Relaxed crystal structures

NdCrO4 (I41/amd), relaxed in r2SCAN+U:
{"group": "I4_1/amd", "origin": 2, "cell": {"a": 7.327, "c": 6.409}, "sites": [["Nd", "4a", 0, 0.75, 0.125], ["Cr", "4b", 0, 0.25, 0.375], ["O", "16h", 0, 0.427, 0.2043]]}

Nd2Cr3O12 (C2/c), relaxed in r2SCAN+U:
{"group": "C2/c", "cell": {"a": 7.202, "b": 11.877, "c": 11.456, "beta": 108.58}, "sites": [["Nd", "8f", 0.332, 0.3762, 0.4117], ["Cr", "4e", 0, 0.1238, 0.25], ["Cr", "8f", 0.1674, 0.3729, 0.0785], ["O", "8f", 0.1509, 0.0447, 0.2094], ["O", "8f", 0.1272, 0.1996, 0.3732], ["O", "8f", 0.2905, 0.3088, 0.2057], ["O", "8f", 0.3311, 0.4508, 0.0344], ["O", "8f", 0.0553, 0.2838, 0.9721], ["O", "8f", 0.9992, 0.4452, 0.1121]]}

Nd2Cr3O12 (Pba2), relaxed in r2SCAN+U:
{"group": "Pba2", "cell": {"a": 10.136, "b": 10.208, "c": 10.647}, "sites": [["Nd", "4c", 0.1974, 0.4869, 0.7376], ["Nd", "4c", 0.484, 0.3028, 0.2662], ["Cr", "4c", 0.2125, 0.482, 0.3596], ["Cr", "4c", 0.0085, 0.2144, 0.643], ["Cr", "4c", 0.236, 0.2356, 0.001], ["O", "4c", 0.2006, 0.4876, 0.5113], ["O", "4c", 0.4776, 0.2937, 0.4935], ["O", "4c", 0.1307, 0.0083, 0.3165], ["O", "4c", 0.4901, 0.1305, 0.6917], ["O", "4c", 0.1611, 0.174, 0.6717], ["O", "4c", 0.1761, 0.3337, 0.3129], ["O", "4c", 0.4063, 0.3804, 0.7182], ["O", "4c", 0.3828, 0.0914, 0.2958], ["O", "4c", 0.1238, 0.172, 0.0929], ["O", "4c", 0.3024, 0.1206, 0.9143], ["O", "4c", 0.3484, 0.306, 0.0878], ["O", "4c", 0.168, 0.3438, 0.9085]]}

Cr5O12 (P21/c), relaxed in r2SCAN+U:
{"group": "P2_1/n", "cell": {"a": 8.757, "b": 8.922, "c": 12.156, "beta": 90.73}, "sites": [["Cr", "4e", 0.248, 0.4646, 0.1202], ["Cr", "4e", 0.752, 0.4658, 0.3828], ["Cr", "4e", 0.1047, 0.1165, 0.1441], ["Cr", "4e", 0.6025, 0.1189, 0.3525], ["Cr", "4e", 0.0305, 0.2498, 0.4912], ["O", "4e", 0.92, 0.1066, 0.1181], ["O", "4e", 0.2026, 0.0768, 0.0341], ["O", "4e", 0.1504, 0.2872, 0.1819], ["O", "4e", 0.149, 0.9959, 0.2408], ["O", "4e", 0.422, 0.0819, 0.328], ["O", "4e", 0.6465, 0.0753, 0.4794], ["O", "4e", 0.6265, 0.2998, 0.3321], ["O", "4e", 0.7091, 0.0199, 0.2691], ["O", "4e", 0.1646, 0.1493, 0.4349], ["O", "4e", 0.1072, 0.3797, 0.569], ["O", "4e", 0.9243, 0.3254, 0.393], ["O", "4e", 0.9236, 0.1445, 0.5691]]}

NdCr19O48 (R3), relaxed in r2SCAN+U:
{"group": "R3", "cell": {"a": 14.263, "c": 17.21}, "sites": [["Nd", "3a", 0, 0, 0.5533], ["Cr", "9b", 0.7844, 0.062, 0.1337], ["Cr", "3a", 0, 0, 0.8546], ["Cr", "9b", 0.5866, 0.6881, 0.0544], ["Cr", "9b", 0.1944, 0.2037, 0.4564], ["Cr", "9b", 0.1617, 0.981, 0.7276], ["Cr", "9b", 0.1828, 0.9561, 0.1896], ["Cr", "9b", 0.8172, 0.5725, 0.3], ["O", "9b", 0.1882, 0.1436, 0.537], ["O", "9b", 0.8026, 0.1976, 0.0961], ["O", "9b", 0.1873, 0.0581, 0.1417], ["O", "9b", 0.8948, 0.6685, 0.2389], ["O", "9b", 0.2914, 0.3305, 0.459], ["O", "9b", 0.0972, 0.9626, 0.6463], ["O", "9b", 0.0684, 0.8446, 0.1738], ["O", "9b", 0.8921, 0.552, 0.3629], ["O", "9b", 0.2234, 0.1403, 0.3891], ["O", "9b", 0.7924, 0.3791, 0.1231], ["O", "9b", 0.2813, 0.9374, 0.1576], ["O", "9b", 0.7353, 0.6073, 0.3435], ["O", "9b", 0.068, 0.179, 0.4412], ["O", "9b", 0.9583, 0.3915, 0.0452], ["O", "9b", 0.1946, 0.9834, 0.2826], ["O", "9b", 0.7423, 0.4608, 0.253]]}

NdCr19O48 (R3), relaxed in r2SCAN+U:
{"group": "R3", "cell": {"a": 14.351, "c": 17.787}, "sites": [["Nd", "3a", 0, 0, 0.856], ["Cr", "9b", 0.7722, 0.0512, 0.1411], ["Cr", "3a", 0, 0, 0.5874], ["Cr", "9b", 0.5958, 0.692, 0.046], ["Cr", "9b", 0.174, 0.1828, 0.4537], ["Cr", "9b", 0.1524, 0.9597, 0.724], ["Cr", "9b", 0.1909, 0.9622, 0.184], ["Cr", "9b", 0.1787, 0.2532, 0.9723], ["O", "9b", 0.1204, 0.0967, 0.523], ["O", "9b", 0.7675, 0.1787, 0.1047], ["O", "9b", 0.2087, 0.0703, 0.1394], ["O", "9b", 0.9143, 0.6845, 0.2462], ["O", "9b", 0.2826, 0.2912, 0.4834], ["O", "9b", 0.0793, 0.9508, 0.65], ["O", "9b", 0.0685, 0.8623, 0.1694], ["O", "9b", 0.923, 0.5796, 0.3701], ["O", "9b", 0.2064, 0.124, 0.3874], ["O", "9b", 0.1527, 0.0493, 0.7799], ["O", "9b", 0.2763, 0.9276, 0.1494], ["O", "9b", 0.7511, 0.6039, 0.3445], ["O", "9b", 0.0908, 0.2181, 0.4185], ["O", "9b", 0.9427, 0.3347, 0.0311], ["O", "9b", 0.212, 0.9875, 0.274], ["O", "9b", 0.1218, 0.1389, 0.9287]]}

NdCr19O48 (P1), relaxed in r2SCAN+U:
{"group": "P1", "cell": {"a": 8.895, "b": 9.044, "c": 12.288, "alpha": 90.99, "beta": 90.12, "gamma": 89.82}, "sites": [["Nd", "1a", 0.2397, 0.4603, 0.1344], ["Cr", "1a", 0.7528, 0.5375, 0.8798], ["Cr", "1a", 0.2555, 0.9574, 0.3821], ["Cr", "1a", 0.7485, 0.0355, 0.6209], ["Cr", "1a", 0.7533, 0.4651, 0.3947], ["Cr", "1a", 0.2505, 0.5342, 0.6145], ["Cr", "1a", 0.7372, 0.9626, 0.1155], ["Cr", "1a", 0.2498, 0.0396, 0.8798], ["Cr", "1a", 0.1068, 0.0877, 0.1498], ["Cr", "1a", 0.8964, 0.8796, 0.856], ["Cr", "1a", 0.4224, 0.6294, 0.3726], ["Cr", "1a", 0.6078, 0.3847, 0.6474], ["Cr", "1a", 0.5951, 0.1244, 0.3594], ["Cr", "1a", 0.3974, 0.8825, 0.6469], ["Cr", "1a", 0.8631, 0.6148, 0.158], ["Cr", "1a", 0.0934, 0.375, 0.8398], ["Cr", "1a", 0.0255, 0.2457, 0.4924], ["Cr", "1a", 0.9773, 0.746, 0.5078], ["Cr", "1a", 0.4656, 0.7643, -0.002], ["Cr", "1a", 0.5425, 0.2475, 0.9801], ["O", "1a", 0.9266, 0.0675, 0.1285], ["O", "1a", 0.0789, 0.9008, 0.8741], ["O", "1a", 0.5978, 0.6193, 0.4132], ["O", "1a", 0.4294, 0.4033, 0.6143], ["O", "1a", 0.2, 0.0807, 0.0335], ["O", "1a", 0.8066, 0.9078, 0.9704], ["O", "1a", 0.3044, 0.5877, 0.469], ["O", "1a", 0.7173, 0.422, 0.5447], ["O", "1a", 0.1309, 0.25, 0.2062], ["O", "1a", 0.8596, 0.7075, 0.8204], ["O", "1a", 0.3809, 0.7957, 0.3286], ["O", "1a", 0.6438, 0.2124, 0.6807], ["O", "1a", 0.1703, 0.9644, 0.235], ["O", "1a", 0.8364, -0.005, 0.7634], ["O", "1a", 0.4032, 0.5091, 0.2745], ["O", "1a", 0.6478, 0.5054, 0.744], ["O", "1a", 0.4138, 0.0943, 0.3458], ["O", "1a", 0.5782, 0.9139, 0.6624], ["O", "1a", 0.0386, 0.5992, 0.1939], ["O", "1a", 0.9161, 0.4155, 0.8194], ["O", "1a", 0.6559, 0.0667, 0.4774], ["O", "1a", 0.347, 0.9266, 0.5239], ["O", "1a", 0.8403, 0.5663, 0.0292], ["O", "1a", 0.1343, 0.4185, 0.9645], ["O", "1a", 0.6195, 0.3039, 0.3527], ["O", "1a", 0.3661, 0.7056, 0.6682], ["O", "1a", 0.8211, 0.7892, 0.1797], ["O", "1a", 0.1199, 0.1956, 0.8236], ["O", "1a", 0.6845, 0.0379, 0.2603], ["O", "1a", 0.2987, 0.9877, 0.7304], ["O", "1a", 0.7646, 0.5092, 0.239], ["O", "1a", 0.2023, 0.4716, 0.7594], ["O", "1a", 0.1379, 0.1275, 0.4315], ["O", "1a", 0.8543, 0.8596, 0.5629], ["O", "1a", 0.3278, 0.6725, 0.0498], ["O", "1a", 0.6646, 0.3518, 0.9194], ["O", "1a", 0.1234, 0.3727, 0.5574], ["O", "1a", 0.8954, 0.6173, 0.4335], ["O", "1a", 0.3947, 0.8876, 0.9165], ["O", "1a", 0.6326, 0.1197, 0.0457], ["O", "1a", 0.9198, 0.3222, 0.3979], ["O", "1a", 0.076, 0.6675, 0.605], ["O", "1a", 0.5548, 0.848, 0.099], ["O", "1a", 0.4188, 0.179, 0.8923], ["O", "1a", 0.9185, 0.1588, 0.5794], ["O", "1a", 0.0905, 0.8334, 0.4263], ["O", "1a", 0.5814, 0.6544, 0.9306], ["O", "1a", 0.4557, 0.3481, 0.0704]]}

NdCr19O48 (P1), relaxed in r2SCAN+U:
{"group": "P1", "cell": {"a": 8.747, "b": 9.009, "c": 12.325, "alpha": 90.87, "beta": 91.6, "gamma": 90.29}, "sites": [["Nd", "1a", -0.0007, 0.0001, -0.0003], ["Cr", "1a", 0.1236, 0.3944, 0.0159], ["Cr", "1a", 0.1419, 0.099, 0.7123], ["Cr", "1a", 0.1911, 0.2209, 0.3656], ["Cr", "1a", 0.2537, 0.7255, 0.3527], ["Cr", "1a", 0.3337, 0.5991, 0.7113], ["Cr", "1a", 0.3657, 0.8521, 0.9995], ["Cr", "1a", 0.4735, 0.0067, 0.2409], ["Cr", "1a", 0.4752, 0.4424, 0.4743], ["Cr", "1a", 0.4876, 0.9426, 0.7385], ["Cr", "1a", 0.4894, 0.5066, 0.9728], ["Cr", "1a", 0.6217, 0.3518, 0.2155], ["Cr", "1a", 0.6239, 0.0934, 0.5066], ["Cr", "1a", 0.6926, 0.2311, 0.8615], ["Cr", "1a", 0.7566, 0.7148, 0.8443], ["Cr", "1a", 0.8156, 0.836, 0.235], ["Cr", "1a", 0.8375, 0.5883, 0.5104], ["Cr", "1a", 0.9716, 0.5029, 0.2519], ["Cr", "1a", 0.9739, 0.9389, 0.4852], ["Cr", "1a", 0.9814, 0.4461, 0.7444], ["O", "1a", 0.0065, 0.4833, 0.096], ["O", "1a", 0.0567, 0.1204, 0.4194], ["O", "1a", 0.0617, 0.0413, 0.8211], ["O", "1a", 0.0739, 0.416, 0.8882], ["O", "1a", 0.0816, 0.2676, 0.6889], ["O", "1a", 0.0931, 0.9839, 0.6131], ["O", "1a", 0.1153, 0.3469, 0.2865], ["O", "1a", 0.121, 0.2192, 0.047], ["O", "1a", 0.1417, 0.6457, 0.2592], ["O", "1a", 0.1478, 0.8307, 0.4291], ["O", "1a", 0.1535, 0.5562, 0.6898], ["O", "1a", 0.187, 0.8138, 0.9696], ["O", "1a", 0.2979, 0.1154, 0.2897], ["O", "1a", 0.2988, 0.3023, 0.4613], ["O", "1a", 0.3004, 0.45, 0.0372], ["O", "1a", 0.3291, 0.0959, 0.7314], ["O", "1a", 0.3373, 0.6, 0.4283], ["O", "1a", 0.35, 0.7798, 0.6935], ["O", "1a", 0.3694, 0.977, 0.0992], ["O", "1a", 0.3835, 0.5593, 0.8364], ["O", "1a", 0.3837, 0.8238, 0.2923], ["O", "1a", 0.4365, 0.5028, 0.6252], ["O", "1a", 0.446, 0.9183, 0.8914], ["O", "1a", 0.4542, 0.7019, 0.0366], ["O", "1a", 0.5222, 0.9904, 0.5868], ["O", "1a", 0.5227, 0.4038, 0.321], ["O", "1a", 0.541, 0.3143, 0.9105], ["O", "1a", 0.571, 0.1813, 0.1828], ["O", "1a", 0.5772, 0.048, 0.3811], ["O", "1a", 0.5899, 0.4583, 0.1111], ["O", "1a", 0.5951, 0.2728, 0.5256], ["O", "1a", 0.6395, 0.0926, 0.7807], ["O", "1a", 0.6446, 0.7861, 0.749], ["O", "1a", 0.6481, 0.8946, 0.1907], ["O", "1a", 0.653, 0.5787, 0.4799], ["O", "1a", 0.6709, 0.5851, 0.9115], ["O", "1a", 0.7963, 0.1692, 0.9629], ["O", "1a", 0.7982, 0.345, 0.7925], ["O", "1a", 0.8057, 0.0605, 0.5338], ["O", "1a", 0.8063, 0.3551, 0.2466], ["O", "1a", 0.8066, 0.8452, 0.9309], ["O", "1a", 0.8228, 0.6551, 0.2171], ["O", "1a", 0.8438, 0.8797, 0.3623], ["O", "1a", 0.8764, 0.4696, 0.6062], ["O", "1a", 0.8883, 0.7575, 0.5495], ["O", "1a", 0.9073, 0.6403, 0.7896], ["O", "1a", 0.9372, 0.5404, 0.4047], ["O", "1a", 0.9544, 0.914, 0.1707]]}
